Relaxed structures from a DFT study of P on C's site next to interstitial N in SiC (P63mc); 4H polytype

They can include metastable forms, forms that only their symmetry keeps from distorting, and reference structures, such as a clean host or a free molecule. Many lattices were held, and may come from another functional. Learned potentials proposed many of the starting structures, and made any amorphous part.

A supercell with the defect (47 C, 1 N, 1 P and 48 Si atoms), relaxed in r2SCAN:
97
Lattice="9.2337 5.3311 0 -9.2337 5.3311 0 0 5.3311 10.0772" pbc="T T T"
Si -1.554 2.677 0.011
Si -3.066 5.299 0.014
Si 3.1 5.344 0.006
Si -0.013 5.351 0.001
Si -4.605 7.993 0.002
Si 4.632 7.964 0.001
Si 1.541 2.902 0.081
Si -5.964 5.215 0.076
Si -1.599 7.89 0.071
Si 1.566 7.919 0.067
C -0.027 10.631 1.801
C -1.541 2.671 1.891
C 1.536 2.697 1.925
C -6.131 5.321 1.92
C -3.081 5.32 1.907
C -0.003 5.342 1.897
C 3.082 5.331 1.899
C 6.15 5.33 1.88
C -4.618 7.99 1.889
C -1.581 7.973 1.932
C 1.568 7.981 1.924
C 4.622 7.99 1.892
Si -0.012 1.743 2.476
Si -1.537 4.437 2.531
Si 4.624 4.437 2.514
Si -6.152 7.116 2.522
Si -0.007 7.126 2.519
Si 3.096 7.105 2.54
Si 6.159 7.102 2.518
Si -1.539 9.773 2.503
Si 1.514 9.784 2.474
Si -4.601 4.423 2.554
Si 1.537 4.465 2.551
Si -3.094 7.093 2.554
C -1.538 4.437 4.424
C 1.534 4.454 4.429
C -6.158 7.123 4.41
C -3.087 7.105 4.437
C 3.088 7.115 4.423
C 6.152 7.111 4.408
C 0 7.158 4.392
C -4.609 9.768 4.396
C -1.545 9.79 4.402
C 1.54 9.818 4.368
C 4.623 9.771 4.43
C -0.001 12.437 4.386
Si 3.096 5.327 5.009
Si -0.015 5.381 4.988
Si -7.712 7.997 5.034
Si -4.622 8.002 5.045
Si -1.552 8.027 5.043
Si 7.701 7.98 5.033
Si 1.548 8.062 4.978
Si -3.083 10.667 5.028
Si -0.004 10.674 5.022
Si 3.082 10.679 5.023
Si -3.073 5.332 5.053
Si 4.626 8 5.052
C -0.009 5.738 6.784
C 1.589 8.16 6.849
C -4.638 8.012 6.931
C 4.631 8.011 6.942
C -1.593 8.097 6.925
C -6.137 10.663 6.881
C -3.12 10.658 6.913
C 0 10.673 6.919
C 3.11 10.687 6.91
C 6.169 10.668 6.924
C -1.577 13.219 6.91
C 1.54 13.28 6.928
Si 1.619 6.394 7.263
Si -1.582 6.321 7.538
Si -0.012 8.917 7.538
Si 3.118 8.944 7.542
Si -1.583 11.486 7.548
Si 4.628 11.568 7.549
Si -6.186 8.889 7.561
Si -3.119 8.918 7.558
Si 6.195 8.887 7.567
Si 1.566 11.514 7.553
Si -4.614 11.563 7.55
Si -0.038 13.836 7.723
N -0.232 4.796 7.842
P 1.55 6.242 9.413
C -1.636 6.286 9.436
C -0.023 8.925 9.448
C 3.114 8.924 9.448
C 4.61 11.545 9.445
C -6.15 8.836 9.462
C -3.098 8.882 9.456
C 6.172 8.875 9.463
C -4.57 11.544 9.452
C -1.571 11.494 9.451
C 1.56 11.509 9.455
C -0.03 13.91 9.602
Si 9.011 10.441 9.798
Si 6.136 10.668 10.07

A supercell with the defect (47 C, 1 N, 1 P and 48 Si atoms), relaxed in HSE06:
97
Lattice="9.2337 5.3311 0 -9.2337 5.3311 0 0 5.3311 10.0772" pbc="T T T"
Si -1.552 2.675 0.007
Si -3.067 5.298 0.014
Si 3.101 5.343 0.008
Si -0.013 5.352 0.001
Si -4.605 7.992 0.002
Si 4.631 7.964 0
Si 1.543 2.909 0.086
Si -5.963 5.214 0.076
Si -1.601 7.887 0.073
Si 1.568 7.915 0.069
C -0.028 10.63 1.793
C -1.541 2.67 1.888
C 1.535 2.699 1.929
C -6.131 5.321 1.921
C -3.082 5.32 1.907
C -0.003 5.341 1.898
C 3.082 5.331 1.902
C 6.15 5.331 1.878
C -4.618 7.99 1.889
C -1.581 7.973 1.934
C 1.568 7.979 1.928
C 4.621 7.99 1.892
Si -0.012 1.74 2.472
Si -1.537 4.436 2.531
Si 4.624 4.437 2.513
Si -6.152 7.116 2.522
Si -0.008 7.125 2.522
Si 3.096 7.104 2.542
Si 6.159 7.103 2.516
Si -1.537 9.775 2.499
Si 1.512 9.785 2.471
Si -4.602 4.423 2.554
Si 1.535 4.466 2.556
Si -3.095 7.093 2.555
C -1.539 4.437 4.423
C 1.53 4.455 4.436
C -6.158 7.122 4.409
C -3.088 7.105 4.438
C 3.088 7.115 4.425
C 6.152 7.111 4.407
C -0.002 7.156 4.398
C -4.61 9.769 4.396
C -1.546 9.792 4.398
C 1.538 9.818 4.366
C 4.622 9.771 4.43
C -0.002 12.436 4.383
Si 3.094 5.327 5.011
Si -0.019 5.38 4.999
Si -7.712 7.993 5.033
Si -4.623 8.003 5.045
Si -1.553 8.031 5.037
Si 7.701 7.98 5.031
Si 1.547 8.063 4.977
Si -3.084 10.668 5.026
Si -0.005 10.674 5.021
Si 3.081 10.678 5.021
Si -3.074 5.331 5.051
Si 4.626 8 5.053
C -0.025 5.733 6.805
C 1.588 8.163 6.849
C -4.64 8.013 6.931
C 4.633 8.012 6.943
C -1.596 8.111 6.919
C -6.144 10.663 6.884
C -3.124 10.663 6.912
C -0.001 10.675 6.918
C 3.112 10.684 6.909
C 6.169 10.67 6.924
C -1.574 13.223 6.909
C 1.545 13.267 6.924
Si 1.611 6.398 7.267
Si -1.598 6.349 7.53
Si -0.011 8.92 7.538
Si 3.12 8.944 7.543
Si -1.585 11.489 7.548
Si 4.626 11.569 7.549
Si -6.191 8.888 7.561
Si -3.124 8.924 7.557
Si 6.198 8.889 7.568
Si 1.568 11.509 7.553
Si -4.619 11.564 7.551
Si -0.029 13.825 7.726
N -0.168 4.786 7.855
C -1.633 6.283 9.423
P 1.552 6.251 9.419
C -0.023 8.927 9.447
C 3.116 8.925 9.449
C 4.611 11.545 9.445
C -6.151 8.835 9.462
C -3.098 8.881 9.455
C 6.173 8.875 9.464
C -4.57 11.544 9.453
C -1.572 11.493 9.451
C 1.561 11.505 9.455
C -0.029 13.899 9.605
Si 9.014 10.432 9.772
Si 6.137 10.667 10.067

A supercell with the defect (47 C, 1 N, 1 P and 48 Si atoms), relaxed in PBEsol:
97
Lattice="9.2337 5.3311 0 -9.2337 5.3311 0 0 5.3311 10.0772" pbc="T T T"
Si -1.552 2.677 0.007
Si -3.067 5.297 0.014
Si 3.102 5.343 0.009
Si -0.012 5.355 0
Si -4.604 7.991 0.001
Si 4.632 7.963 0.001
Si 1.544 2.914 0.087
Si -5.962 5.213 0.076
Si -1.606 7.885 0.075
Si 1.574 7.912 0.071
C -0.028 10.63 1.784
C -1.541 2.671 1.888
C 1.535 2.699 1.931
C -6.132 5.321 1.922
C -3.082 5.32 1.907
C -0.003 5.342 1.898
C 3.081 5.33 1.902
C 6.15 5.331 1.878
C -4.618 7.99 1.888
C -1.583 7.974 1.937
C 1.569 7.979 1.931
C 4.621 7.99 1.892
Si -0.012 1.739 2.47
Si -1.537 4.437 2.53
Si 4.624 4.436 2.513
Si -6.153 7.116 2.521
Si -0.008 7.125 2.521
Si 3.098 7.103 2.545
Si 6.159 7.103 2.516
Si -1.538 9.775 2.499
Si 1.512 9.785 2.469
Si -4.602 4.423 2.554
Si 1.535 4.466 2.556
Si -3.097 7.092 2.557
C -1.539 4.436 4.422
C 1.531 4.455 4.437
C -6.157 7.123 4.408
C -3.088 7.105 4.44
C 3.088 7.115 4.428
C 6.152 7.112 4.405
C -0.002 7.156 4.399
C -4.609 9.768 4.396
C -1.545 9.793 4.397
C 1.538 9.82 4.363
C 4.622 9.77 4.431
C -0.002 12.436 4.38
Si 3.094 5.327 5.012
Si -0.018 5.378 4.998
Si -7.712 7.993 5.031
Si -4.623 8.003 5.046
Si -1.554 8.031 5.037
Si 7.701 7.98 5.029
Si 1.547 8.063 4.976
Si -3.084 10.669 5.025
Si -0.005 10.675 5.022
Si 3.081 10.678 5.021
Si -3.074 5.331 5.052
Si 4.626 8 5.055
C -0.03 5.729 6.808
C 1.587 8.17 6.847
C -4.641 8.014 6.931
C 4.634 8.013 6.944
C -1.597 8.116 6.918
C -6.143 10.66 6.885
C -3.127 10.664 6.909
C -0.001 10.676 6.917
C 3.114 10.684 6.907
C 6.169 10.669 6.926
C -1.577 13.224 6.905
C 1.549 13.265 6.92
Si 1.614 6.401 7.262
Si -1.606 6.357 7.532
Si -0.011 8.92 7.539
Si 3.122 8.945 7.544
Si -1.586 11.487 7.547
Si 4.626 11.57 7.549
Si -6.192 8.888 7.561
Si -3.128 8.927 7.558
Si 6.199 8.89 7.569
Si 1.57 11.506 7.552
Si -4.621 11.565 7.552
Si -0.026 13.809 7.726
N -0.163 4.783 7.857
C -1.633 6.285 9.424
P 1.55 6.252 9.417
C -0.025 8.928 9.446
C 3.119 8.925 9.447
C -1.573 11.493 9.448
C 4.611 11.545 9.444
C -6.152 8.833 9.461
C -3.099 8.881 9.454
C 6.174 8.876 9.463
C -4.569 11.545 9.451
C 1.563 11.504 9.452
C -0.028 13.895 9.609
Si 9.012 10.43 9.788
Si 6.137 10.667 10.067

A supercell with the defect (47 C, 1 N, 1 P and 48 Si atoms), relaxed in RPBE:
97
Lattice="9.2337 5.3311 0 -9.2337 5.3311 0 0 5.3311 10.0772" pbc="T T T"
Si -1.553 2.679 0.009
Si -3.068 5.298 0.014
Si 3.101 5.343 0.008
Si -0.012 5.354 0
Si -4.604 7.992 0.001
Si 4.632 7.963 0.001
Si 1.543 2.91 0.085
Si -5.962 5.214 0.076
Si -1.605 7.887 0.074
Si 1.574 7.914 0.07
C -0.028 10.63 1.787
C -1.541 2.671 1.89
C 1.535 2.697 1.929
C -6.132 5.321 1.922
C -3.082 5.32 1.907
C -0.003 5.342 1.898
C 3.082 5.33 1.901
C 6.15 5.33 1.879
C -4.618 7.99 1.888
C -1.583 7.974 1.936
C 1.57 7.98 1.93
C 4.621 7.99 1.892
Si -0.012 1.74 2.472
Si -1.537 4.437 2.531
Si 4.624 4.436 2.514
Si -6.153 7.116 2.521
Si -0.007 7.126 2.519
Si 3.098 7.103 2.544
Si 6.159 7.103 2.517
Si -1.539 9.774 2.501
Si 1.512 9.785 2.471
Si -4.601 4.423 2.554
Si 1.536 4.465 2.554
Si -3.097 7.092 2.557
C -1.539 4.436 4.422
C 1.532 4.454 4.434
C -6.157 7.123 4.409
C -3.087 7.105 4.439
C 3.088 7.115 4.427
C 6.151 7.111 4.405
C -0.001 7.158 4.394
C -4.609 9.768 4.396
C -1.545 9.792 4.399
C 1.538 9.82 4.364
C 4.622 9.771 4.431
C -0.001 12.436 4.381
Si 3.095 5.326 5.011
Si -0.017 5.38 4.99
Si -7.712 7.994 5.031
Si -4.623 8.003 5.046
Si -1.553 8.029 5.039
Si 7.701 7.98 5.029
Si 1.547 8.062 4.976
Si -3.084 10.668 5.026
Si -0.004 10.674 5.022
Si 3.081 10.679 5.021
Si -3.074 5.331 5.053
Si 4.626 8 5.054
C -0.022 5.735 6.793
C 1.588 8.169 6.848
C -4.64 8.013 6.931
C 4.633 8.013 6.944
C -1.596 8.109 6.921
C -6.14 10.66 6.885
C -3.125 10.662 6.91
C 0 10.675 6.918
C 3.113 10.686 6.908
C 6.169 10.669 6.925
C -1.578 13.221 6.905
C 1.547 13.271 6.922
Si 1.617 6.398 7.261
Si -1.596 6.342 7.536
Si -0.012 8.918 7.539
Si 3.121 8.945 7.544
Si -1.585 11.485 7.547
Si 4.628 11.569 7.549
Si -6.189 8.888 7.562
Si -3.125 8.924 7.559
Si 6.199 8.89 7.568
Si 1.568 11.509 7.552
Si -4.619 11.565 7.551
Si -0.031 13.814 7.727
N -0.196 4.788 7.851
P 1.55 6.248 9.415
C -1.634 6.287 9.431
C -0.025 8.926 9.446
C 3.118 8.924 9.447
C -1.572 11.493 9.448
C 4.611 11.545 9.444
C -6.151 8.834 9.461
C -3.099 8.882 9.455
C 6.174 8.876 9.463
C -4.569 11.546 9.451
C 1.562 11.505 9.452
C -0.027 13.901 9.61
Si 9.011 10.436 9.802
Si 6.136 10.667 10.068
